Relaxed structures from a DFT study of an adlayer of atomic H on Si/Ti-terminated Ti5Si3(0001)

They can include metastable forms and reference structures, such as a clean host or a free molecule. Learned potentials proposed many of the starting structures, and made any amorphous part.

A slab (HSi36Ti54, net moment 4 μB), relaxed in rev-vdW-DF2 with the first 48 atoms held:
91
Lattice="12.894 0 0 -6.447 11.1665 0 0 0 22.5" pbc="T T F"
Si 6.447 0.807 6
Si 2.525 1.458 6
Si 10.369 1.458 6
Ti 0 1.858 6
Ti 4.838 2.793 6
Ti 8.056 2.793 6
Si 0 4.529 6
Si 3.922 5.18 6
Si 8.972 5.18 6
Ti 6.447 5.58 6
Ti -1.609 6.515 6
Ti 1.609 6.515 6
Si 6.447 8.251 6
Si -2.525 8.902 6
Si 2.525 8.902 6
Ti 0 9.303 6
Ti -4.838 10.237 6
Ti 4.838 10.237 6
Ti 4.298 0 7.276
Ti 8.596 0 7.276
Ti -2.149 3.722 7.276
Ti 2.149 3.722 7.276
Ti -4.298 7.444 7.276
Ti 4.298 7.444 7.276
Ti 1.609 0.929 8.552
Ti 11.285 0.929 8.552
Ti 6.447 1.864 8.552
Si 3.922 2.264 8.552
Si 8.972 2.264 8.552
Si 0 2.915 8.552
Ti 4.838 4.651 8.552
Ti 8.056 4.651 8.552
Ti 0 5.586 8.552
Si -2.525 5.987 8.552
Si 2.525 5.987 8.552
Si 6.447 6.637 8.552
Ti -1.609 8.373 8.552
Ti 1.609 8.373 8.552
Ti 6.447 9.308 8.552
Si -3.922 9.709 8.552
Si 3.922 9.709 8.552
Si 0 10.36 8.552
Ti 4.298 0 9.829
Ti 8.596 0 9.829
Ti -2.149 3.722 9.829
Ti 2.149 3.722 9.829
Ti -4.298 7.444 9.829
Ti 4.298 7.444 9.829
Si 6.447 0.775 11.092
Si 2.554 1.475 11.111
Si 10.338 1.475 11.112
Ti 0 1.825 11.053
Ti 4.866 2.81 11.081
Ti 8.027 2.81 11.079
Si 0 4.49 11.106
Si 3.894 5.196 11.093
Si 8.999 5.196 11.092
Ti 6.447 5.548 11.081
Ti -1.582 6.532 11.081
Ti 1.581 6.531 11.079
Si 6.447 8.217 11.111
Si -2.559 8.922 11.106
Si 2.558 8.921 11.105
Ti 0 9.271 11.081
Ti -4.867 10.255 11.051
Ti 4.866 10.254 11.053
Ti 4.313 0.014 12.541
Ti 8.581 0.011 12.54
Ti 2.167 3.726 12.541
Ti 10.728 3.729 12.54
Ti 4.304 7.427 12.541
Ti 8.591 7.425 12.541
Ti 1.55 0.894 13.48
Ti 11.345 0.895 13.479
Ti 6.448 1.859 13.474
Ti 4.833 4.654 13.473
Ti 8.061 4.653 13.473
Ti 0.001 5.589 13.471
Ti -1.607 8.373 13.471
Ti 1.607 8.372 13.471
Ti 6.447 9.377 13.48
Si 0 2.917 13.622
Si -3.92 9.707 13.619
Si 3.921 9.708 13.622
Si 3.943 2.276 13.677
Si 8.953 2.275 13.673
Si -2.493 6.005 13.687
Si 2.495 6.004 13.682
Si 6.447 6.613 13.677
Si 0 10.323 13.686
H 0 0 14.256

A slab (HSi36Ti54, net moment 1.1 μB), relaxed in rev-vdW-DF2 with the first 48 atoms held:
91
Lattice="12.894 0 0 -6.447 11.1665 0 0 0 22.5" pbc="T T F"
Si 6.447 0.807 6
Si 2.525 1.458 6
Si 10.369 1.458 6
Ti 0 1.858 6
Ti 4.838 2.793 6
Ti 8.056 2.793 6
Si 0 4.529 6
Si 3.922 5.18 6
Si 8.972 5.18 6
Ti 6.447 5.58 6
Ti -1.609 6.515 6
Ti 1.609 6.515 6
Si 6.447 8.251 6
Si -2.525 8.902 6
Si 2.525 8.902 6
Ti 0 9.303 6
Ti -4.838 10.237 6
Ti 4.838 10.237 6
Ti 4.298 0 7.276
Ti 8.596 0 7.276
Ti -2.149 3.722 7.276
Ti 2.149 3.722 7.276
Ti -4.298 7.444 7.276
Ti 4.298 7.444 7.276
Ti 1.609 0.929 8.552
Ti 11.285 0.929 8.552
Ti 6.447 1.864 8.552
Si 3.922 2.264 8.552
Si 8.972 2.264 8.552
Si 0 2.915 8.552
Ti 4.838 4.651 8.552
Ti 8.056 4.651 8.552
Ti 0 5.586 8.552
Si -2.525 5.987 8.552
Si 2.525 5.987 8.552
Si 6.447 6.637 8.552
Ti -1.609 8.373 8.552
Ti 1.609 8.373 8.552
Ti 6.447 9.308 8.552
Si -3.922 9.709 8.552
Si 3.922 9.709 8.552
Si 0 10.36 8.552
Ti 4.298 0 9.829
Ti 8.596 0 9.829
Ti -2.149 3.722 9.829
Ti 2.149 3.722 9.829
Ti -4.298 7.444 9.829
Ti 4.298 7.444 9.829
Si 6.447 0.772 11.092
Si 2.56 1.477 11.095
Si 10.334 1.478 11.095
Ti -0.001 1.838 11.069
Ti 4.867 2.811 11.08
Ti 8.026 2.811 11.081
Si 0 4.497 11.095
Si 3.892 5.197 11.092
Si 9.002 5.197 11.092
Ti 6.447 5.545 11.08
Ti -1.58 6.532 11.08
Ti 1.581 6.533 11.081
Si 6.447 8.21 11.094
Si -2.553 8.918 11.095
Si 2.553 8.919 11.095
Ti -0.001 9.27 11.08
Ti -4.856 10.247 11.068
Ti 4.856 10.248 11.068
H 0 0 12.317
Ti 4.302 0.002 12.541
Ti 8.591 0.002 12.541
Ti 2.154 3.725 12.541
Ti 10.741 3.726 12.541
Ti 4.297 7.44 12.541
Ti 8.596 7.439 12.541
Ti 1.602 0.925 13.468
Ti 11.292 0.925 13.468
Ti 6.447 1.843 13.472
Ti 4.819 4.661 13.472
Ti 8.075 4.662 13.472
Ti 0 5.572 13.469
Ti -1.622 8.381 13.469
Ti 1.622 8.38 13.467
Ti 6.447 9.317 13.466
Si 3.955 2.283 13.674
Si 8.939 2.283 13.674
Si 0 2.884 13.666
Si -2.489 6.008 13.68
Si 2.489 6.007 13.68
Si 6.447 6.6 13.674
Si -3.95 9.724 13.666
Si 3.949 9.726 13.666
Si 0 10.319 13.679

A slab (H3Si36Ti54, net moment 1.6 μB), relaxed in rev-vdW-DF2 with the first 48 atoms held:
93
Lattice="12.894 0 0 -6.447 11.1665 0 0 0 22.5" pbc="T T F"
Si 6.447 0.807 6
Si 2.525 1.458 6
Si 10.369 1.458 6
Ti 0 1.858 6
Ti 4.838 2.793 6
Ti 8.056 2.793 6
Si 0 4.529 6
Si 3.922 5.18 6
Si 8.972 5.18 6
Ti 6.447 5.58 6
Ti -1.609 6.515 6
Ti 1.609 6.515 6
Si 6.447 8.251 6
Si -2.525 8.902 6
Si 2.525 8.902 6
Ti 0 9.303 6
Ti -4.838 10.237 6
Ti 4.838 10.237 6
Ti 4.298 0 7.276
Ti 8.596 0 7.276
Ti -2.149 3.722 7.276
Ti 2.149 3.722 7.276
Ti -4.298 7.444 7.276
Ti 4.298 7.444 7.276
Ti 1.609 0.929 8.552
Ti 11.285 0.929 8.552
Ti 6.447 1.864 8.552
Si 3.922 2.264 8.552
Si 8.972 2.264 8.552
Si 0 2.915 8.552
Ti 4.838 4.651 8.552
Ti 8.056 4.651 8.552
Ti 0 5.586 8.552
Si -2.525 5.987 8.552
Si 2.525 5.987 8.552
Si 6.447 6.637 8.552
Ti -1.609 8.373 8.552
Ti 1.609 8.373 8.552
Ti 6.447 9.308 8.552
Si -3.922 9.709 8.552
Si 3.922 9.709 8.552
Si 0 10.36 8.552
Ti 4.298 0 9.829
Ti 8.596 0 9.829
Ti -2.149 3.722 9.829
Ti 2.149 3.722 9.829
Ti -4.298 7.444 9.829
Ti 4.298 7.444 9.829
Si 6.447 0.772 11.118
Si 2.555 1.475 11.119
Si 10.337 1.476 11.121
Ti -0.001 1.825 11.054
Ti 4.866 2.81 11.054
Ti 8.027 2.81 11.052
Si 0 4.494 11.119
Si 3.891 5.198 11.121
Si 9.002 5.197 11.119
Ti 6.447 5.547 11.054
Ti -1.581 6.532 11.054
Ti 1.58 6.532 11.052
Si 6.447 8.216 11.119
Si -2.557 8.92 11.121
Si 2.555 8.919 11.119
Ti -0.001 9.27 11.054
Ti -4.867 10.254 11.052
Ti 4.866 10.254 11.054
Ti 4.299 0.002 12.537
Ti -2.148 3.724 12.538
Ti 2.149 3.72 12.537
Ti 4.299 7.446 12.537
Ti 8.595 7.443 12.537
Ti 2.148 11.165 12.537
Ti 1.541 0.889 13.482
Ti 11.354 0.889 13.482
Ti 6.448 1.944 13.482
Ti 4.907 4.612 13.483
Ti 7.987 4.61 13.482
Ti 0.001 5.667 13.482
Ti -1.54 8.334 13.482
Ti 1.54 8.333 13.482
Ti 6.448 9.388 13.482
Si 3.913 2.259 13.64
Si 8.983 2.258 13.635
Si 0 2.926 13.64
Si -2.534 5.981 13.64
Si 2.536 5.98 13.636
Si 6.447 6.649 13.64
Si -3.911 9.703 13.635
Si 3.913 9.703 13.64
Si 0 10.371 13.64
H 0.001 0 14.275
H 6.447 3.722 14.276
H 0 7.444 14.277

A slab (H3Si36Ti54, net moment 2.8 μB), relaxed in rev-vdW-DF2 with the first 48 atoms held:
93
Lattice="12.894 0 0 -6.447 11.1665 0 0 0 22.5" pbc="T T F"
Si 6.447 0.807 6
Si 2.525 1.458 6
Si 10.369 1.458 6
Ti 0 1.858 6
Ti 4.838 2.793 6
Ti 8.056 2.793 6
Si 0 4.529 6
Si 3.922 5.18 6
Si 8.972 5.18 6
Ti 6.447 5.58 6
Ti -1.609 6.515 6
Ti 1.609 6.515 6
Si 6.447 8.251 6
Si -2.525 8.902 6
Si 2.525 8.902 6
Ti 0 9.303 6
Ti -4.838 10.237 6
Ti 4.838 10.237 6
Ti 4.298 0 7.276
Ti 8.596 0 7.276
Ti -2.149 3.722 7.276
Ti 2.149 3.722 7.276
Ti -4.298 7.444 7.276
Ti 4.298 7.444 7.276
Ti 1.609 0.929 8.552
Ti 11.285 0.929 8.552
Ti 6.447 1.864 8.552
Si 3.922 2.264 8.552
Si 8.972 2.264 8.552
Si 0 2.915 8.552
Ti 4.838 4.651 8.552
Ti 8.056 4.651 8.552
Ti 0 5.586 8.552
Si -2.525 5.987 8.552
Si 2.525 5.987 8.552
Si 6.447 6.637 8.552
Ti -1.609 8.373 8.552
Ti 1.609 8.373 8.552
Ti 6.447 9.308 8.552
Si -3.922 9.709 8.552
Si 3.922 9.709 8.552
Si 0 10.36 8.552
Ti 4.298 0 9.829
Ti 8.596 0 9.829
Ti -2.149 3.722 9.829
Ti 2.149 3.722 9.829
Ti -4.298 7.444 9.829
Ti 4.298 7.444 9.829
Ti -4.867 10.253 11.049
Si 6.447 0.769 11.107
Si 2.553 1.471 11.114
Si 10.34 1.471 11.115
Ti 0 1.824 11.054
Ti 4.868 2.81 11.082
Ti 8.025 2.81 11.08
Si 0 4.504 11.124
Si 3.897 5.199 11.092
Si 8.995 5.199 11.092
Ti 6.446 5.55 11.076
Ti -1.59 6.537 11.055
Ti 1.59 6.537 11.053
Si 6.447 8.221 11.091
Si -2.559 8.926 11.123
Si 2.558 8.925 11.122
Ti 0 9.265 11.056
Ti 4.866 10.253 11.05
Ti 4.292 0.024 12.546
Ti 8.601 0.021 12.546
Ti 2.194 3.727 12.527
Ti 10.701 3.73 12.527
Ti 4.321 7.444 12.534
Ti 8.574 7.442 12.534
Ti 1.496 0.892 13.488
Ti 11.398 0.892 13.488
Ti 6.448 1.877 13.474
Si 0 3.04 13.523
Ti 4.841 4.644 13.464
Ti 8.053 4.643 13.465
Ti 0 5.722 13.458
Ti -1.552 8.351 13.485
Ti 1.551 8.351 13.484
Ti 6.447 9.337 13.465
Si -2.527 6.001 13.646
Si 2.528 6 13.642
Si -3.918 9.714 13.624
Si 3.92 9.714 13.627
Si 0 10.368 13.636
Si 3.94 2.275 13.696
Si 8.956 2.274 13.692
Si 6.447 6.602 13.686
H 6.448 11.069 14.186
H 0 7.475 14.272
H 0 1.762 14.585

A slab (H6Si36Ti54, net moment 1.5 μB), relaxed in rev-vdW-DF2 with the first 48 atoms held:
96
Lattice="12.894 0 0 -6.447 11.1665 0 0 0 22.5" pbc="T T F"
Si 6.447 0.807 6
Si 2.525 1.458 6
Si 10.369 1.458 6
Ti 0 1.858 6
Ti 4.838 2.793 6
Ti 8.056 2.793 6
Si 0 4.529 6
Si 3.922 5.18 6
Si 8.972 5.18 6
Ti 6.447 5.58 6
Ti -1.609 6.515 6
Ti 1.609 6.515 6
Si 6.447 8.251 6
Si -2.525 8.902 6
Si 2.525 8.902 6
Ti 0 9.303 6
Ti -4.838 10.237 6
Ti 4.838 10.237 6
Ti 4.298 0 7.276
Ti 8.596 0 7.276
Ti -2.149 3.722 7.276
Ti 2.149 3.722 7.276
Ti -4.298 7.444 7.276
Ti 4.298 7.444 7.276
Ti 1.609 0.929 8.552
Ti 11.285 0.929 8.552
Ti 6.447 1.864 8.552
Si 3.922 2.264 8.552
Si 8.972 2.264 8.552
Si 0 2.915 8.552
Ti 4.838 4.651 8.552
Ti 8.056 4.651 8.552
Ti 0 5.586 8.552
Si -2.525 5.987 8.552
Si 2.525 5.987 8.552
Si 6.447 6.637 8.552
Ti -1.609 8.373 8.552
Ti 1.609 8.373 8.552
Ti 6.447 9.308 8.552
Si -3.922 9.709 8.552
Si 3.922 9.709 8.552
Si 0 10.36 8.552
Ti 4.298 0 9.829
Ti 8.596 0 9.829
Ti -2.149 3.722 9.829
Ti 2.149 3.722 9.829
Ti -4.298 7.444 9.829
Ti 4.298 7.444 9.829
Ti -0.001 1.828 11.049
Ti 8.029 2.809 11.048
Ti 6.446 5.55 11.05
Ti 1.582 6.531 11.047
Ti 0 9.272 11.05
Ti -4.865 10.253 11.048
Ti 4.863 10.253 11.049
Si 6.447 0.762 11.12
Si 2.563 1.48 11.12
Si 10.329 1.481 11.121
Ti 4.863 2.809 11.05
Si 0 4.485 11.119
Si 3.882 5.203 11.121
Si 9.01 5.202 11.12
Ti -1.583 6.531 11.05
Si 6.447 8.207 11.119
Si -2.565 8.925 11.121
Si 2.563 8.924 11.119
H 0 0 12.147
H 6.446 3.723 12.148
H 0 7.444 12.148
Ti 4.299 0.002 12.54
Ti -2.147 3.723 12.539
Ti 2.148 3.72 12.54
Ti 4.299 7.446 12.539
Ti 8.595 7.443 12.539
Ti 2.149 11.165 12.539
Ti 1.534 0.885 13.483
Ti 11.363 0.883 13.48
Ti 6.448 1.952 13.482
Ti 4.916 4.606 13.48
Ti 7.981 4.607 13.482
Ti 0.001 5.674 13.482
Ti -1.531 8.329 13.481
Ti 1.533 8.329 13.481
Ti 6.448 9.397 13.481
Si 3.912 2.259 13.64
Si 8.984 2.258 13.633
Si 0 2.926 13.639
Si -2.535 5.981 13.639
Si 2.537 5.98 13.633
Si 6.447 6.649 13.639
Si -3.91 9.702 13.633
Si 3.912 9.703 13.638
Si 0 10.372 13.639
H 0.001 -0.001 14.333
H 6.448 3.722 14.334
H 0 7.444 14.334

A slab (H6Si36Ti54, net moment 1.4 μB), relaxed in rev-vdW-DF2 with the first 48 atoms held:
96
Lattice="12.894 0 0 -6.447 11.1665 0 0 0 22.5" pbc="T T F"
Si 6.447 0.807 6
Si 2.525 1.458 6
Si 10.369 1.458 6
Ti 0 1.858 6
Ti 4.838 2.793 6
Ti 8.056 2.793 6
Si 0 4.529 6
Si 3.922 5.18 6
Si 8.972 5.18 6
Ti 6.447 5.58 6
Ti -1.609 6.515 6
Ti 1.609 6.515 6
Si 6.447 8.251 6
Si -2.525 8.902 6
Si 2.525 8.902 6
Ti 0 9.303 6
Ti -4.838 10.237 6
Ti 4.838 10.237 6
Ti 4.298 0 7.276
Ti 8.596 0 7.276
Ti -2.149 3.722 7.276
Ti 2.149 3.722 7.276
Ti -4.298 7.444 7.276
Ti 4.298 7.444 7.276
Ti 1.609 0.929 8.552
Ti 11.285 0.929 8.552
Ti 6.447 1.864 8.552
Si 3.922 2.264 8.552
Si 8.972 2.264 8.552
Si 0 2.915 8.552
Ti 4.838 4.651 8.552
Ti 8.056 4.651 8.552
Ti 0 5.586 8.552
Si -2.525 5.987 8.552
Si 2.525 5.987 8.552
Si 6.447 6.637 8.552
Ti -1.609 8.373 8.552
Ti 1.609 8.373 8.552
Ti 6.447 9.308 8.552
Si -3.922 9.709 8.552
Si 3.922 9.709 8.552
Si 0 10.36 8.552
Ti 4.298 0 9.829
Ti 8.596 0 9.829
Ti -2.149 3.722 9.829
Ti 2.149 3.722 9.829
Ti -4.298 7.444 9.829
Ti 4.298 7.444 9.829
Ti 0 1.827 11.05
Ti 1.583 6.528 11.048
Ti 0 9.277 11.044
Si 6.447 0.772 11.103
Si 2.563 1.483 11.116
Si 10.33 1.484 11.117
Ti 4.868 2.809 11.051
Ti 8.025 2.809 11.05
Si 0 4.483 11.124
Si 3.889 5.196 11.132
Si 9.004 5.195 11.13
Ti 6.447 5.54 11.056
Ti -1.585 6.528 11.05
Si 6.447 8.213 11.12
Si -2.555 8.925 11.11
Si 2.554 8.925 11.109
Ti -4.853 10.255 11.052
Ti 4.853 10.255 11.054
H 0 7.44 12.15
H 6.447 11.158 12.149
Ti 4.302 0.008 12.534
Ti 8.592 0.006 12.534
Ti 2.153 3.72 12.545
Ti 10.741 3.723 12.544
Ti -4.266 7.462 12.527
Ti 4.267 7.464 12.527
Ti 1.55 0.903 13.485
Ti 11.345 0.903 13.484
Ti 6.448 1.907 13.46
Ti 4.959 4.613 13.49
Ti 7.937 4.613 13.49
Ti 0.001 5.674 13.479
Si 6.447 6.768 13.536
Ti -1.533 8.326 13.473
Ti 1.535 8.326 13.474
Ti 6.447 9.456 13.45
Si 3.922 2.272 13.646
Si 8.973 2.271 13.643
Si 0 2.931 13.636
Si -2.535 5.979 13.641
Si 2.536 5.977 13.636
Si -3.908 9.716 13.645
Si 3.909 9.717 13.648
Si 0 10.359 13.634
H 6.448 3.627 14.205
H 0.001 0.031 14.325
H 0.001 7.442 14.328
H 6.447 5.489 14.596

A slab (H6Si36Ti54, net moment 1.5 μB), relaxed in rev-vdW-DF2 with the first 48 atoms held:
96
Lattice="12.894 0 0 -6.447 11.1665 0 0 0 22.5" pbc="T T F"
Si 6.447 0.807 6
Si 2.525 1.458 6
Si 10.369 1.458 6
Ti 0 1.858 6
Ti 4.838 2.793 6
Ti 8.056 2.793 6
Si 0 4.529 6
Si 3.922 5.18 6
Si 8.972 5.18 6
Ti 6.447 5.58 6
Ti -1.609 6.515 6
Ti 1.609 6.515 6
Si 6.447 8.251 6
Si -2.525 8.902 6
Si 2.525 8.902 6
Ti 0 9.303 6
Ti -4.838 10.237 6
Ti 4.838 10.237 6
Ti 4.298 0 7.276
Ti 8.596 0 7.276
Ti -2.149 3.722 7.276
Ti 2.149 3.722 7.276
Ti -4.298 7.444 7.276
Ti 4.298 7.444 7.276
Ti 1.609 0.929 8.552
Ti 11.285 0.929 8.552
Ti 6.447 1.864 8.552
Si 3.922 2.264 8.552
Si 8.972 2.264 8.552
Si 0 2.915 8.552
Ti 4.838 4.651 8.552
Ti 8.056 4.651 8.552
Ti 0 5.586 8.552
Si -2.525 5.987 8.552
Si 2.525 5.987 8.552
Si 6.447 6.637 8.552
Ti -1.609 8.373 8.552
Ti 1.609 8.373 8.552
Ti 6.447 9.308 8.552
Si -3.922 9.709 8.552
Si 3.922 9.709 8.552
Si 0 10.36 8.552
Ti 4.298 0 9.829
Ti 8.596 0 9.829
Ti -2.149 3.722 9.829
Ti 2.149 3.722 9.829
Ti -4.298 7.444 9.829
Ti 4.298 7.444 9.829
Ti 8.032 2.807 11.05
Ti -1.585 6.533 11.044
Ti -0.004 9.272 11.044
Ti -4.869 10.255 11.048
Si 6.449 0.76 11.123
Si 2.551 1.468 11.107
Si 10.337 1.476 11.121
Ti -0.002 1.818 11.055
Ti 4.859 2.793 11.053
Si -0.002 4.483 11.126
Si 3.896 5.195 11.128
Si 9.013 5.201 11.123
Ti 6.457 5.562 11.053
Ti 1.599 6.521 11.06
Si 6.451 8.224 11.107
Si -2.563 8.924 11.102
Si 2.564 8.927 11.126
Ti 4.872 10.259 11.055
H 0.04 7.421 12.148
H 6.444 3.724 12.151
Ti 8.601 0.002 12.543
Ti 2.149 3.679 12.526
Ti 10.746 3.717 12.543
Ti -4.3 7.451 12.534
Ti 4.335 7.466 12.526
Ti -2.156 11.165 12.534
Ti 1.529 0.893 13.474
Ti 11.352 0.89 13.483
Ti 6.452 1.935 13.487
Ti 4.963 4.579 13.465
Ti 7.998 4.611 13.487
Ti 0.027 5.735 13.48
Si 2.646 5.917 13.523
Ti 1.494 8.275 13.479
Ti -1.587 8.361 13.472
Ti 6.438 9.395 13.474
Si 8.98 2.26 13.644
Si -0.003 2.939 13.646
Si -2.524 5.984 13.622
Si -3.925 9.711 13.642
Si 3.9 9.7 13.646
Si 0.003 10.36 13.622
Si 3.925 2.252 13.654
Si 6.459 6.641 13.654
H 12.888 0.004 14.275
H 6.473 3.707 14.334
H -0.105 7.505 14.296
H 1.523 6.565 14.572

A slab (H12Si36Ti54, net moment 1.2 μB), relaxed in rev-vdW-DF2 with the first 48 atoms held:
102
Lattice="12.894 0 0 -6.447 11.1665 0 0 0 22.5" pbc="T T F"
Si 6.447 0.807 6
Si 2.525 1.458 6
Si 10.369 1.458 6
Ti 0 1.858 6
Ti 4.838 2.793 6
Ti 8.056 2.793 6
Si 0 4.529 6
Si 3.922 5.18 6
Si 8.972 5.18 6
Ti 6.447 5.58 6
Ti -1.609 6.515 6
Ti 1.609 6.515 6
Si 6.447 8.251 6
Si -2.525 8.902 6
Si 2.525 8.902 6
Ti 0 9.303 6
Ti -4.838 10.237 6
Ti 4.838 10.237 6
Ti 4.298 0 7.276
Ti 8.596 0 7.276
Ti -2.149 3.722 7.276
Ti 2.149 3.722 7.276
Ti -4.298 7.444 7.276
Ti 4.298 7.444 7.276
Ti 1.609 0.929 8.552
Ti 11.285 0.929 8.552
Ti 6.447 1.864 8.552
Si 3.922 2.264 8.552
Si 8.972 2.264 8.552
Si 0 2.915 8.552
Ti 4.838 4.651 8.552
Ti 8.056 4.651 8.552
Ti 0 5.586 8.552
Si -2.525 5.987 8.552
Si 2.525 5.987 8.552
Si 6.447 6.637 8.552
Ti -1.609 8.373 8.552
Ti 1.609 8.373 8.552
Ti 6.447 9.308 8.552
Si -3.922 9.709 8.552
Si 3.922 9.709 8.552
Si 0 10.36 8.552
Ti 4.298 0 9.829
Ti 8.596 0 9.829
Ti -2.149 3.722 9.829
Ti 2.149 3.722 9.829
Ti -4.298 7.444 9.829
Ti 4.298 7.444 9.829
Si 6.447 0.773 11.116
Si 2.553 1.474 11.116
Si 10.34 1.475 11.116
Ti 0 1.851 11.055
Ti 4.844 2.796 11.055
Ti 8.05 2.796 11.054
Si 0 4.496 11.116
Si 3.893 5.197 11.116
Si 9 5.197 11.116
Ti 6.447 5.573 11.055
Ti -1.603 6.519 11.055
Ti 1.603 6.519 11.054
Si 6.447 8.218 11.116
Si -2.554 8.919 11.116
Si 2.553 8.919 11.116
Ti 0 9.296 11.055
Ti -4.844 10.241 11.054
Ti 4.844 10.241 11.055
H 0 0 12.317
H 6.447 3.722 12.317
H 0 7.444 12.316
Ti 4.298 0 12.518
Ti 8.596 -0.001 12.518
Ti -2.149 3.722 12.518
Ti 2.149 3.722 12.518
Ti -4.298 7.444 12.518
Ti 4.298 7.444 12.518
Ti 1.487 0.858 13.46
Ti 11.408 0.858 13.458
Ti 6.447 2.005 13.46
Ti 4.961 4.58 13.458
Ti 7.934 4.58 13.46
Ti 0 5.727 13.46
Ti -1.486 8.302 13.458
Ti 1.487 8.302 13.46
Ti 6.447 9.45 13.46
Si 3.85 2.223 13.557
Si 9.044 2.222 13.557
Si 0 2.998 13.557
Si -2.597 5.945 13.557
Si 2.597 5.944 13.557
Si 6.447 6.72 13.557
Si -3.85 9.667 13.557
Si 3.85 9.667 13.557
Si 0 10.443 13.557
H 0 1.511 14.52
H 5.138 2.966 14.52
H 7.755 2.967 14.52
H 6.447 5.233 14.52
H -1.309 6.688 14.52
H 1.309 6.689 14.52
H 0 8.955 14.52
H -5.139 10.411 14.52
H 5.138 10.41 14.52

A slab (H12Si36Ti54, net moment 1.2 μB), relaxed in rev-vdW-DF2 with the first 48 atoms held:
102
Lattice="12.894 0 0 -6.447 11.1665 0 0 0 22.5" pbc="T T F"
Si 6.447 0.807 6
Si 2.525 1.458 6
Si 10.369 1.458 6
Ti 0 1.858 6
Ti 4.838 2.793 6
Ti 8.056 2.793 6
Si 0 4.529 6
Si 3.922 5.18 6
Si 8.972 5.18 6
Ti 6.447 5.58 6
Ti -1.609 6.515 6
Ti 1.609 6.515 6
Si 6.447 8.251 6
Si -2.525 8.902 6
Si 2.525 8.902 6
Ti 0 9.303 6
Ti -4.838 10.237 6
Ti 4.838 10.237 6
Ti 4.298 0 7.276
Ti 8.596 0 7.276
Ti -2.149 3.722 7.276
Ti 2.149 3.722 7.276
Ti -4.298 7.444 7.276
Ti 4.298 7.444 7.276
Ti 1.609 0.929 8.552
Ti 11.285 0.929 8.552
Ti 6.447 1.864 8.552
Si 3.922 2.264 8.552
Si 8.972 2.264 8.552
Si 0 2.915 8.552
Ti 4.838 4.651 8.552
Ti 8.056 4.651 8.552
Ti 0 5.586 8.552
Si -2.525 5.987 8.552
Si 2.525 5.987 8.552
Si 6.447 6.637 8.552
Ti -1.609 8.373 8.552
Ti 1.609 8.373 8.552
Ti 6.447 9.308 8.552
Si -3.922 9.709 8.552
Si 3.922 9.709 8.552
Si 0 10.36 8.552
Ti 4.298 0 9.829
Ti 8.596 0 9.829
Ti -2.149 3.722 9.829
Ti 2.149 3.722 9.829
Ti -4.298 7.444 9.829
Ti 4.298 7.444 9.829
Ti -1.576 6.526 11.044
Si 6.449 0.785 11.115
Si 2.55 1.472 11.102
Si 10.339 1.478 11.114
Ti -0.002 1.831 11.052
Ti 4.838 2.802 11.072
Ti 8.05 2.816 11.065
Si -0.002 4.488 11.085
Si 3.889 5.199 11.111
Si 9.017 5.203 11.104
Ti 6.457 5.547 11.052
Ti 1.586 6.513 11.065
Si 6.451 8.204 11.122
Si -2.56 8.915 11.112
Si 2.553 8.913 11.128
Ti -0.007 9.303 11.087
Ti -4.855 10.242 11.062
Ti 4.85 10.24 11.077
H 6.425 3.699 12.121
H 0.017 7.479 12.123
H 6.444 11.13 12.129
Ti 4.302 0 12.501
Ti -2.108 3.742 12.52
Ti 2.108 3.704 12.506
Ti 4.335 7.427 12.521
Ti 8.596 7.402 12.527
Ti 2.147 11.165 12.509
Ti 1.534 0.844 13.455
Ti 11.355 0.84 13.465
Ti 6.455 2.078 13.463
Si 3.823 2.212 13.542
Si 9.081 2.221 13.531
Ti 4.928 4.579 13.455
Ti 8.029 4.609 13.474
Ti 0.029 5.635 13.461
Si 2.624 5.926 13.534
Ti -1.497 8.344 13.459
Ti 1.431 8.27 13.476
Ti 6.44 9.471 13.482
Si -3.831 9.632 13.53
Si -2.499 5.992 13.634
Si 6.46 6.629 13.645
Si 3.81 9.628 13.552
Si 0.003 10.492 13.569
Si -0.004 2.879 13.654
H -0.001 0.114 14.209
H 6.472 3.88 14.207
H -0.117 7.348 14.2
H 4.928 2.867 14.592
H 7.985 2.864 14.594
H 1.519 6.553 14.595
H -0.013 9.186 14.597
H -4.922 10.285 14.593
H 4.921 10.289 14.595
